Relaxed surfaces of YSe (Fm-3m)

Miller indices refer to the conventional cell with roughly a = 5.8 Å. A slab's termination, or an adsorbate's site, needn't be the most stable one. Unless it was free, the lattice is the bulk crystal's, which may come from another functional.

A (100) slab (5 Se and 5 Y atoms), relaxed in r2SCAN:
10
Lattice="4.0726 0 0 0 4.0726 0 0 0 26.8191" pbc="T T F"
Se 2.036 2.036 7.324
Y 0 0 7.845
Y 2.036 2.036 10.298
Se 0 0 10.611
Y 0 0 13.41
Se 2.036 2.036 13.41
Se 0 0 16.208
Y 2.036 2.036 16.521
Y 0 0 18.974
Se 2.036 2.036 19.495
